Relaxed point defects in YSb2Li3 (P-3m1)

Each is one defect in a periodic cell, named by the atoms that it adds and removes. Nearby atoms may have rearranged, and its site needn't be the most stable one. Unless it was free, the lattice is the bulk crystal's, which may come from another functional.

One interstitial H atom (HLi9Sb6Y3), relaxed in r2SCAN+rVV10 with the lattice free:
19
Lattice="0 -0.0001 7.2038 6.7456 3.8946 0 -6.7456 3.8946 0" pbc="T T T"
Sb -4.505 2.625 1.67
Sb 4.489 2.625 1.67
Sb -0.008 2.625 2.048
Li -4.443 5.185 2.476
Li 4.426 5.185 2.476
Li -0.008 5.293 2.476
Li -0.008 0.081 3.591
Li -2.211 3.896 3.591
Li 2.194 3.896 3.591
Li -4.505 2.625 4.558
Li 4.489 2.625 4.558
Li -0.008 2.625 4.867
Sb -4.418 5.17 5.335
Sb 4.401 5.17 5.335
Sb -0.008 5.322 5.335
H -0.008 2.624 6.724
Y -0.008 0.222 7.148
Y -2.089 3.826 7.148
Y 2.072 3.826 7.148
